Relaxed structures from a DFT study of interstitial H near the interface of amorphous Al2O3 on amorphous In3GaZn2O8

They can include metastable forms and reference structures, such as a clean host or a free molecule. Learned potentials proposed many of the starting structures, and made any amorphous part.

A periodic cell (Al52Ga10HIn30O158Zn20, charge +1), relaxed in r2SCAN:
271
Lattice="11 0 0 0 11 0 0 0 26.1985" pbc="T T T"
O 7.53 9.435 0.246
O 0.33 10.047 0.218
In 8.239 3.494 0.352
In 2.547 3.701 0.626
O 5.523 7.127 0.642
Zn 6.916 0.192 0.804
Zn 3.574 0.281 0.767
O 9.237 5.138 1.013
O 5.952 3.161 1.123
Ga 5.698 5.221 1.061
In 9.394 9.104 1.068
In 3.468 7.422 1.163
O 1.321 7.72 1.188
O 3.815 5.185 1.447
In 0.081 6.024 1.38
Zn 0.035 2.345 1.607
O 9.162 2.218 1.685
O 3.261 9.627 1.781
O 3.253 1.983 1.888
Zn 1.317 9.697 1.988
O 1.038 3.901 2.264
O 5.828 0.052 2.427
O 9.458 7.463 2.379
O 0.848 0.735 2.585
O 8.827 10.489 2.576
In 5.318 2.056 2.733
O 6.531 5.617 2.737
Zn 8.432 5.742 2.666
O 3.972 7.174 3.265
Ga 10.296 0.05 3.521
Ga 2.31 1.57 3.481
Zn 8.816 2.707 3.492
Zn 3.991 5.081 3.475
O 0.576 6.452 3.611
In 4.239 9.5 3.627
O 0.201 9.389 3.673
O 7.13 1.947 3.93
O 9.407 4.487 4.005
O 4.715 3.457 4.086
Ga 10.183 7.679 4.092
In 7.237 10.716 4.174
O 3.504 0.408 4.311
In 0.623 4.366 4.264
O 6.093 8.954 4.3
Zn 2.317 7.083 4.37
In 6.254 6.888 4.5
O 10.017 1.508 4.555
O 1.694 2.581 4.9
O 2.563 5.233 4.961
O 8.471 7.12 4.965
O 2.891 8.746 5.228
Zn 1.119 9.458 5.437
In 6.206 2.883 5.592
O 8.827 10.204 5.586
O 6.683 5.013 5.651
O 10.839 7.965 5.903
O 6.245 0.557 5.977
H 10.928 4.893 6.011
In 8.758 5.025 5.954
Zn 4.23 0.661 6.085
O 5.063 6.935 6.283
In 9.275 1.113 6.461
Zn 1.194 1.582 6.513
O 4.379 2.582 6.6
O 8.092 2.997 6.68
In 2.832 4.172 6.688
In 8.87 8.413 6.805
O 0.811 10.71 6.843
Zn 0.342 6.497 7.069
O 10.647 2.505 7.241
In 3.913 8.356 7.159
Zn 5.802 5.52 7.339
O 9.329 6.32 7.541
O 4.25 10.404 7.623
O 2.152 2.527 7.907
O 1.87 7.943 7.862
O 1.341 5.205 8.022
O 7.215 8.795 7.989
In 6.465 10.792 7.954
O 4.195 4.744 8.237
O 8.462 0.616 8.32
Ga 0.938 9.533 8.275
In 4.105 2.5 8.738
O 6.04 1.737 8.827
In 7.841 2.801 8.814
O 10.183 9.106 8.787
O 6.844 4.856 8.88
In 0.441 3.345 9.037
Zn 8.641 5.642 9.235
O 4.551 8.089 9.242
Zn 2.085 6.616 9.342
O 9.439 3.911 9.704
O 1.759 9.973 9.826
In 3.902 10.045 9.872
In 6.61 8.257 9.953
In 9.363 0.085 10.127
O 3.458 1.097 10.149
O 10.876 1.479 10.165
In 4.979 5.157 10.163
O 6.079 10.325 10.162
O 8.525 7.229 10.383
Ga 10.215 8.039 10.353
O 1.942 3.705 10.464
Zn 1.56 0.738 10.55
O 0.501 6.789 10.591
O 8.01 1.637 10.827
O 4.789 3.205 10.752
Zn 6.025 1.419 10.87
O 3.223 6.258 10.919
O 6.069 6.539 11.213
O 9.899 9.529 11.493
Ga 3.168 2.753 11.629
In 9.257 2.952 11.814
In 1.495 5.296 11.904
O 3.715 9.577 12.01
Zn 7.914 6.372 12.118
In 4.418 7.507 12.183
O 2.095 1.363 12.3
O 10.882 3.982 12.41
O 7.981 4.521 12.566
O 6.18 8.639 12.641
O 5.286 1.251 12.685
O 3.013 4.117 12.864
Zn 5.428 10.373 12.863
O 10.017 1.38 13.245
Ga 9.908 8.998 13.278
O 8.668 7.611 13.44
Ga 0.826 1.446 13.585
In 2.413 9.439 13.619
O 0.594 8.36 13.704
O 3.397 7.508 13.949
O 0.914 5.65 14.016
Al 10.949 4.213 14.14
Ga 5.902 2.074 14.191
O 5.711 3.916 14.228
Al 7.554 4.223 14.258
O 7.715 2.413 14.435
Zn 3.892 4.526 14.409
In 7.095 8.491 14.548
O 1.313 10.953 14.546
O 0.925 2.878 14.728
O 6.33 10.454 14.658
O 9.407 9.937 14.804
Al 0.729 7.084 14.935
O 9.429 4.506 14.991
In 9.143 1.076 15.188
O 7.278 5.724 15.327
O 3.051 9.377 15.677
O 10.184 7.254 15.833
Al 3.63 7.636 15.822
O 5.242 1.585 15.906
O 4.045 5.783 15.914
Al 8.96 5.965 15.947
O 5.605 7.692 15.919
O 1.91 6.891 16.197
Al 1.817 10.523 16.249
Al 6.128 0.071 16.28
O 3 3.537 16.277
Al 9.748 8.965 16.291
Al 5.772 5.865 16.382
Al 1.22 2.644 16.491
O 8.06 8.478 16.594
O 10.377 2.061 16.671
Al 2.353 5.2 16.689
O 7.815 0.398 16.769
O 2.053 1.143 16.857
Al 4.531 2.876 16.943
O 0.277 9.719 16.915
O 0.627 4.319 17.025
O 5.733 4.187 17.202
Al 9.767 3.57 17.399
O 5.477 9.855 17.38
O 8.875 5.152 17.515
Al 6.526 8.29 17.474
O 8.029 2.878 17.825
O 6.612 6.424 17.949
O 3.841 7.757 17.851
Al 7.253 4.45 18.107
O 2.578 10.258 18.192
Al 7.904 1.219 18.331
Al 4.075 9.407 18.343
O 4.197 2.037 18.435
O 2.525 5.312 18.442
Al 2.532 1.136 18.693
Al 0.817 9.622 18.656
O 1.413 2.576 18.789
Al 2.696 6.972 18.941
Al 1.09 4.375 19.082
O 6.455 0.612 19.159
O 10.184 3.495 19.187
O 1.309 8.006 19.154
O 6.807 8.567 19.233
O 10.13 9.097 19.257
O 9.313 0.881 19.355
Al 10.872 1.85 19.532
O 0.017 5.758 19.453
O 0.775 0.206 19.551
Al 7.189 6.833 19.68
Al 5.059 1.566 19.948
O 7.477 4.759 19.86
Al 10.643 7.449 19.904
Al 9.409 5.046 19.965
O 8.901 6.822 20.037
O 4.508 9.379 20.138
Al 6.358 10.013 20.285
Al 9.454 10.352 20.256
O 3.337 0.9 20.381
O 3.401 6.797 20.546
O 5.886 2.862 20.947
O 1.815 4.311 20.891
O 5.906 6.418 20.863
O 7.949 10.217 21.073
O 0.415 1.9 21.27
Al 6.108 4.664 21.308
Al 4.792 7.784 21.302
O 5.549 0.392 21.382
Al 0.928 0.186 21.457
O 2.067 9.832 21.549
Al 3.774 10.513 21.469
O 9.802 4.633 21.643
Al 2.913 5.503 21.632
O 0.129 7.436 21.623
O 10.391 10.389 21.731
O 6.13 8.806 21.973
Al 1.35 3.092 22.082
O 4.333 4.585 22.198
Al 6.464 1.712 22.276
Al 1.683 8.156 22.394
Al 0.08 5.751 22.535
O 3.591 8.247 22.604
O 8.134 2.257 22.684
Al 7.534 9.558 22.655
O 7.153 4.839 22.822
O 1.853 6.297 22.799
O 2.741 2.397 22.992
Al 8.777 4.043 22.966
O 0.621 4.037 23.331
O 3.961 10.903 23.287
O 0.983 0.412 23.43
Al 10.424 9.972 23.426
Al 4.11 3.401 23.503
O 8.952 8.872 23.472
O 7.018 0.055 23.592
O 5.555 2.382 23.676
O 9.812 5.882 23.792
Al 2.624 0.843 23.873
O 0.726 8.796 23.871
O 4.966 6.399 24.104
Al 8.452 1.395 24.238
Al 6.519 5.735 24.237
Al 4.093 7.862 24.234
Al 5.38 10.758 24.348
Al 9.212 7.36 24.436
O 9.795 0.279 24.568
O 9.308 3.345 24.593
O 5.337 9.06 24.828
O 7.515 7.087 24.857
Al 0.033 3.83 24.956
Al 0.499 0.58 25.347
O 3.973 3.367 25.286
O 2.781 8.006 25.383
O 2.319 0.575 25.548
O 7.418 1.745 25.649
Al 5.645 2.549 25.578
O 6.563 4.584 25.578
Al 0.998 8.393 25.637
O 5.146 0.726 25.827
O 10.241 7.742 25.816
Al 6.496 8.171 25.84
O 0.435 2.304 25.851
O 0.991 4.923 25.971

A periodic cell (Al52Ga10HIn30O158Zn20, net moment 1 μB), relaxed in r2SCAN:
271
Lattice="11 0 0 0 11 0 0 0 26.1985" pbc="T T T"
O 7.532 9.474 0.232
O 0.332 10.069 0.194
In 8.229 3.526 0.375
In 2.543 3.731 0.634
O 5.524 7.158 0.615
Zn 6.938 0.245 0.794
Zn 3.597 0.327 0.765
O 9.215 5.195 0.973
Ga 5.707 5.261 1.037
O 5.953 3.191 1.137
In 3.453 7.453 1.107
In 9.394 9.119 1.06
O 1.304 7.735 1.152
O 3.829 5.216 1.415
In 0.08 6.027 1.403
Zn 0.037 2.383 1.618
O 9.165 2.244 1.682
O 3.261 9.666 1.734
O 3.277 2.023 1.903
Zn 1.323 9.72 1.957
O 1.031 3.943 2.261
O 5.846 0.116 2.403
O 9.432 7.498 2.388
O 8.852 10.532 2.547
O 0.854 0.77 2.579
O 6.509 5.627 2.735
Zn 8.434 5.747 2.67
In 5.312 2.12 2.782
O 3.919 7.252 3.184
Zn 4.08 5.18 3.419
Ga 10.306 0.072 3.535
Ga 2.333 1.536 3.471
Zn 8.844 2.75 3.495
O 0.558 6.492 3.597
O 0.231 9.422 3.635
In 4.251 9.457 3.576
O 7.144 1.979 3.92
O 9.419 4.527 3.978
Ga 10.184 7.724 4.094
In 7.257 10.695 4.103
O 4.671 3.52 4.202
O 6.127 8.936 4.208
O 3.571 0.387 4.274
In 0.632 4.417 4.289
Zn 2.291 7.12 4.315
In 6.362 6.893 4.541
O 10.038 1.539 4.575
O 1.774 2.557 4.909
O 2.609 5.28 4.851
O 8.511 7.136 4.991
O 2.906 8.74 5.232
Zn 1.134 9.476 5.405
O 8.897 10.166 5.496
In 6.307 2.892 5.609
O 6.792 5.005 5.654
O 10.847 8.035 5.884
Zn 4.374 0.489 6.031
O 6.414 0.497 5.982
In 8.882 5.072 5.992
In 3.165 3.873 6.194
O 0.04 4.756 6.3
O 5.128 6.929 6.261
In 9.122 1.066 6.397
Zn 1.311 1.504 6.542
O 4.532 2.356 6.62
O 8.132 2.981 6.717
H 10.69 3.218 6.823
In 8.897 8.419 6.819
O 0.956 10.665 6.893
Zn 0.364 6.514 7.08
In 3.876 8.259 7.126
O 10.637 2.333 7.286
Zn 5.851 5.495 7.322
O 9.361 6.416 7.634
O 4.317 10.304 7.599
O 2.138 2.776 7.769
O 1.769 7.732 7.865
O 7.196 8.751 7.959
In 6.484 10.765 7.996
O 4.177 4.688 8.079
O 8.461 0.601 8.328
Ga 0.914 9.434 8.252
In 4.041 2.528 8.715
In 7.803 2.786 8.832
O 10.165 9.118 8.817
O 5.997 1.696 8.906
O 6.854 4.824 8.901
In 0.446 3.018 9.186
Zn 8.674 5.58 9.245
O 4.402 8.016 9.232
O 9.491 3.82 9.706
Zn 2.303 7.478 9.815
O 1.867 9.607 9.829
In 6.597 8.142 9.885
In 4.007 10.086 9.86
O 3.333 1.06 10.032
O 10.96 1.19 10.094
In 4.845 5.197 10.056
In 9.279 0.023 10.164
O 6.137 10.201 10.172
O 1.917 3.736 10.415
O 8.528 7.168 10.413
Ga 10.18 8.015 10.365
O 0.555 6.863 10.622
Zn 1.569 0.381 10.668
O 4.691 3.238 10.727
Zn 5.998 1.592 10.913
O 8.004 1.643 10.857
O 3.23 6.299 11.066
O 6.038 6.492 11.159
O 9.898 9.493 11.531
Ga 3.07 2.723 11.588
In 9.185 2.964 11.9
In 1.465 5.292 11.867
O 3.751 9.534 12.006
Zn 7.868 6.399 12.151
O 2.09 1.292 12.302
In 4.511 7.476 12.298
O 10.857 3.967 12.415
O 7.942 4.538 12.608
O 5.311 1.231 12.678
O 6.265 8.574 12.685
Zn 5.523 10.344 12.798
O 2.926 4.052 12.868
O 10.017 1.371 13.261
Ga 9.931 8.949 13.307
O 8.712 7.55 13.512
Ga 0.834 1.429 13.594
In 2.463 9.455 13.638
O 0.633 8.366 13.736
O 0.91 5.648 14.018
O 3.409 7.521 14.002
Al 10.958 4.207 14.147
Ga 5.897 2.038 14.199
O 5.687 3.884 14.258
Al 7.521 4.211 14.292
O 7.716 2.402 14.431
Zn 3.858 4.485 14.383
In 7.14 8.514 14.584
O 1.318 10.942 14.567
O 0.923 2.864 14.734
O 6.354 10.467 14.669
O 9.41 9.913 14.824
Al 0.751 7.078 14.948
O 9.441 4.487 15.025
In 9.148 1.061 15.198
O 7.276 5.698 15.357
O 3.068 9.385 15.715
Al 3.64 7.636 15.848
O 5.247 1.574 15.926
O 4.047 5.768 15.905
Al 8.969 5.969 15.947
O 10.211 7.247 15.863
O 5.618 7.684 15.937
O 1.921 6.887 16.219
Al 6.142 0.065 16.291
O 3.001 3.525 16.281
Al 9.767 8.953 16.316
Al 1.821 10.522 16.263
Al 5.765 5.857 16.392
Al 1.222 2.64 16.496
O 8.078 8.461 16.626
O 10.381 2.056 16.683
Al 2.368 5.193 16.69
O 7.828 0.395 16.785
O 2.053 1.141 16.874
O 0.284 9.723 16.935
Al 4.534 2.871 16.95
O 0.636 4.318 17.024
O 5.726 4.185 17.222
Al 9.77 3.583 17.379
O 5.489 9.85 17.39
O 8.882 5.167 17.527
Al 6.53 8.28 17.486
O 8.03 2.89 17.812
O 3.847 7.756 17.86
O 6.609 6.417 17.963
Al 7.256 4.462 18.109
O 2.582 10.264 18.216
Al 7.905 1.235 18.335
Al 4.077 9.41 18.34
O 4.194 2.04 18.447
O 2.534 5.31 18.444
Al 2.53 1.143 18.707
Al 0.824 9.634 18.673
O 1.417 2.587 18.798
Al 2.692 6.973 18.941
Al 1.089 4.385 19.076
O 6.455 0.625 19.157
O 10.185 3.506 19.174
O 1.311 8.013 19.158
O 6.806 8.567 19.242
O 10.134 9.111 19.268
O 9.312 0.899 19.361
O 0.02 5.772 19.436
Al 10.87 1.867 19.53
O 0.773 0.224 19.555
Al 7.191 6.835 19.687
O 7.481 4.761 19.864
Al 9.414 5.057 19.944
Al 10.643 7.457 19.903
Al 5.058 1.573 19.96
O 8.902 6.83 20.03
O 4.508 9.388 20.134
Al 6.355 10.023 20.281
Al 9.454 10.37 20.26
O 3.329 0.911 20.398
O 3.403 6.806 20.544
O 1.808 4.333 20.895
O 5.905 6.422 20.862
O 5.888 2.865 20.954
O 7.945 10.234 21.067
O 0.41 1.922 21.271
Al 6.108 4.666 21.307
Al 4.796 7.795 21.293
O 5.545 0.396 21.378
Al 0.927 0.21 21.463
O 2.052 9.844 21.539
Al 3.767 10.511 21.474
O 9.813 4.652 21.624
Al 2.912 5.52 21.636
O 0.122 7.449 21.619
O 10.385 10.42 21.736
O 6.134 8.813 21.966
Al 1.342 3.116 22.083
O 4.333 4.597 22.193
Al 6.475 1.709 22.291
Al 1.671 8.173 22.385
Al 0.08 5.773 22.522
O 3.591 8.286 22.582
O 8.139 2.298 22.676
Al 7.523 9.59 22.653
O 7.152 4.867 22.817
O 1.856 6.32 22.802
O 2.735 2.427 22.992
Al 8.787 4.098 22.962
O 0.611 4.061 23.332
O 3.953 10.926 23.286
O 0.991 0.435 23.427
Al 10.411 10 23.428
Al 4.109 3.421 23.502
O 8.939 8.902 23.468
O 7 0.093 23.566
O 5.554 2.406 23.674
O 9.781 5.894 23.764
Al 2.627 0.875 23.875
O 0.712 8.819 23.854
O 4.955 6.429 24.075
Al 8.502 1.496 24.247
Al 6.505 5.761 24.226
Al 4.095 7.9 24.211
Al 5.379 10.795 24.343
Al 9.197 7.38 24.419
O 9.799 0.322 24.56
O 9.309 3.359 24.586
O 7.502 7.113 24.842
O 5.338 9.092 24.813
Al 0.035 3.85 24.961
Al 0.505 0.607 25.347
O 3.969 3.393 25.285
O 2.771 8.039 25.345
O 2.325 0.622 25.551
O 7.423 1.787 25.64
Al 5.647 2.586 25.579
O 6.547 4.599 25.56
Al 0.981 8.41 25.618
O 5.152 0.764 25.815
O 10.225 7.772 25.79
Al 6.499 8.21 25.829
O 0.428 2.329 25.852
O 0.987 4.952 25.964

A periodic cell (Al52Ga10HIn30O158Zn20, charge -1), relaxed in r2SCAN:
271
Lattice="11 0 0 0 11 0 0 0 26.1985" pbc="T T T"
O 7.533 9.481 0.215
O 0.332 10.072 0.177
In 8.208 3.539 0.383
In 2.538 3.729 0.634
O 5.508 7.164 0.592
Zn 3.6 0.329 0.764
Zn 6.964 0.261 0.795
O 9.211 5.208 0.948
Ga 5.696 5.268 1.029
O 5.946 3.191 1.124
In 3.438 7.458 1.103
O 1.289 7.736 1.137
In 9.392 9.117 1.058
O 3.82 5.221 1.404
In 0.082 6.016 1.409
Zn 0.026 2.368 1.623
O 9.151 2.25 1.671
O 3.254 9.666 1.724
O 3.265 2.023 1.895
Zn 1.314 9.727 1.955
O 1.015 3.943 2.248
O 5.846 0.126 2.377
O 9.429 7.497 2.379
O 8.847 10.541 2.528
O 0.842 0.761 2.58
O 6.506 5.631 2.714
Zn 8.432 5.75 2.659
In 5.303 2.122 2.777
O 3.9 7.253 3.176
Zn 4.077 5.189 3.418
Ga 2.325 1.527 3.47
Zn 8.836 2.751 3.492
Ga 10.287 0.056 3.559
O 0.553 6.486 3.588
O 0.225 9.413 3.63
In 4.236 9.449 3.578
O 7.136 1.981 3.914
O 9.412 4.532 3.964
Ga 10.183 7.718 4.09
In 7.245 10.699 4.091
O 4.669 3.527 4.19
O 6.126 8.933 4.174
O 3.581 0.391 4.261
In 0.625 4.409 4.287
Zn 2.281 7.12 4.328
In 6.363 6.895 4.538
O 10.037 1.551 4.566
O 2.6 5.277 4.842
O 1.772 2.555 4.905
O 8.511 7.139 4.985
O 2.9 8.742 5.234
Zn 1.127 9.477 5.409
O 8.915 10.173 5.459
In 6.299 2.898 5.604
O 6.786 5.01 5.647
O 10.851 8.027 5.881
Zn 4.372 0.486 6.031
O 6.414 0.489 5.979
In 8.877 5.072 5.988
In 3.158 3.881 6.2
O 0.032 4.75 6.295
O 5.127 6.939 6.259
In 9.113 1.071 6.388
Zn 1.31 1.501 6.54
O 4.524 2.356 6.612
O 8.126 2.987 6.711
H 10.688 3.216 6.821
In 8.899 8.425 6.813
O 0.946 10.663 6.9
Zn 0.361 6.507 7.088
In 3.87 8.259 7.138
O 10.633 2.33 7.284
Zn 5.851 5.506 7.322
O 9.359 6.419 7.631
O 4.311 10.309 7.608
O 2.134 2.774 7.772
O 1.765 7.725 7.878
O 7.201 8.759 7.961
In 6.481 10.768 8.002
O 4.176 4.688 8.077
O 8.459 0.61 8.323
Ga 0.913 9.428 8.259
In 4.041 2.529 8.712
In 7.803 2.789 8.829
O 10.163 9.118 8.831
O 5.992 1.696 8.906
O 6.853 4.827 8.902
In 0.443 3.021 9.182
Zn 8.671 5.587 9.242
O 4.401 8.016 9.248
O 9.492 3.828 9.717
Zn 2.307 7.469 9.826
O 1.863 9.614 9.838
In 6.601 8.143 9.89
In 4 10.095 9.866
O 3.316 1.076 10.046
O 10.93 1.217 10.138
In 4.853 5.2 10.054
In 9.264 0.012 10.166
O 6.13 10.206 10.191
O 1.907 3.728 10.429
O 8.536 7.162 10.43
Ga 10.188 8.011 10.378
Zn 1.543 0.383 10.671
O 4.694 3.24 10.732
O 0.565 6.862 10.652
Zn 6.002 1.611 10.918
O 7.999 1.65 10.864
O 3.235 6.288 11.082
O 6.048 6.482 11.18
Ga 3.069 2.703 11.579
O 9.914 9.486 11.552
In 9.207 2.965 11.883
In 1.47 5.28 11.881
O 3.755 9.531 12.014
Zn 7.872 6.384 12.159
O 2.088 1.274 12.313
In 4.517 7.476 12.298
O 10.855 3.979 12.455
O 5.309 1.232 12.685
O 7.976 4.53 12.656
O 6.273 8.577 12.693
Zn 5.537 10.346 12.771
O 2.92 4.023 12.877
O 10.018 1.378 13.281
Ga 9.937 8.929 13.316
O 8.717 7.529 13.54
Ga 0.836 1.423 13.603
In 2.463 9.452 13.636
O 0.638 8.354 13.761
O 3.414 7.52 14.006
O 0.93 5.629 14.066
Ga 5.899 2.02 14.211
Al 10.965 4.196 14.187
O 5.687 3.87 14.275
Al 7.515 4.189 14.319
Zn 3.86 4.477 14.375
O 7.712 2.39 14.476
In 7.147 8.524 14.584
O 1.31 10.93 14.574
O 6.36 10.475 14.673
O 0.929 2.846 14.758
O 9.407 9.9 14.832
Al 0.759 7.071 14.972
O 9.47 4.453 15.126
In 9.16 1.052 15.209
O 7.285 5.672 15.385
O 3.076 9.385 15.721
Al 3.646 7.635 15.845
O 5.248 1.567 15.943
O 4.047 5.761 15.899
O 10.221 7.241 15.89
O 5.624 7.676 15.935
Al 8.967 5.977 15.98
O 1.932 6.894 16.242
Al 6.15 0.062 16.297
O 3.003 3.519 16.294
Al 9.769 8.947 16.324
Al 1.823 10.515 16.261
Al 5.761 5.85 16.396
Al 1.233 2.631 16.521
O 8.083 8.44 16.633
O 10.392 2.043 16.709
Al 2.375 5.19 16.686
O 7.837 0.381 16.794
O 2.068 1.129 16.877
O 0.287 9.721 16.938
Al 4.533 2.865 16.959
O 0.644 4.323 17.024
O 5.717 4.183 17.238
Al 9.77 3.6 17.334
O 5.493 9.844 17.389
Al 6.528 8.272 17.485
O 8.882 5.186 17.571
O 8.029 2.896 17.79
O 3.858 7.75 17.862
O 6.6 6.415 17.968
Al 7.252 4.46 18.114
O 2.584 10.256 18.226
Al 7.906 1.244 18.33
Al 4.08 9.406 18.336
O 2.538 5.308 18.443
O 4.19 2.036 18.456
Al 2.53 1.135 18.71
Al 0.827 9.636 18.674
O 1.421 2.588 18.777
Al 2.69 6.972 18.933
O 10.188 3.512 19.149
Al 1.082 4.388 19.06
O 6.454 0.631 19.15
O 1.309 8.013 19.155
O 6.805 8.566 19.24
O 10.133 9.117 19.266
O 9.307 0.907 19.361
O 0.022 5.78 19.427
O 0.771 0.232 19.543
Al 10.866 1.873 19.506
Al 7.186 6.835 19.688
O 7.473 4.757 19.866
Al 9.412 5.059 19.913
Al 10.638 7.46 19.896
Al 5.055 1.571 19.965
O 8.898 6.832 20.021
O 4.506 9.387 20.129
Al 6.351 10.023 20.275
Al 9.45 10.377 20.255
O 3.319 0.911 20.405
O 3.398 6.809 20.54
O 1.8 4.336 20.885
O 5.898 6.42 20.858
O 5.888 2.86 20.956
O 7.941 10.238 21.06
O 0.406 1.931 21.251
Al 6.105 4.662 21.302
Al 4.792 7.793 21.291
O 5.54 0.392 21.368
Al 0.925 0.22 21.455
O 2.04 9.843 21.523
Al 3.759 10.504 21.472
O 9.811 4.657 21.6
Al 2.906 5.52 21.626
O 0.113 7.456 21.611
O 10.382 10.431 21.728
O 6.133 8.81 21.957
Al 1.33 3.122 22.076
O 4.326 4.596 22.179
Al 6.479 1.699 22.296
Al 1.663 8.18 22.376
Al 0.07 5.778 22.505
O 3.585 8.3 22.573
Al 7.513 9.599 22.648
O 8.14 2.309 22.669
O 7.146 4.875 22.809
O 1.848 6.323 22.788
O 2.727 2.439 22.985
Al 8.789 4.124 22.952
O 0.594 4.066 23.323
O 3.945 10.933 23.277
O 0.993 0.446 23.412
Al 10.403 10.008 23.42
O 6.979 0.099 23.546
Al 4.106 3.426 23.494
O 8.933 8.911 23.456
O 5.548 2.412 23.664
O 9.755 5.9 23.735
O 0.707 8.828 23.841
Al 2.625 0.888 23.869
O 4.945 6.437 24.042
Al 8.53 1.544 24.248
Al 6.494 5.77 24.215
Al 4.087 7.906 24.203
Al 5.371 10.801 24.337
Al 9.184 7.387 24.405
O 9.8 0.337 24.546
O 9.306 3.368 24.577
O 7.489 7.124 24.827
O 5.329 9.098 24.802
Al 0.034 3.848 24.961
Al 0.507 0.608 25.343
O 3.962 3.398 25.274
O 2.76 8.039 25.331
O 2.325 0.629 25.543
O 6.534 4.609 25.548
O 7.423 1.797 25.625
Al 5.639 2.586 25.57
Al 0.971 8.413 25.609
O 5.145 0.772 25.802
O 0.418 2.326 25.847
O 10.215 7.781 25.768
Al 6.492 8.221 25.823
O 0.986 4.954 25.952
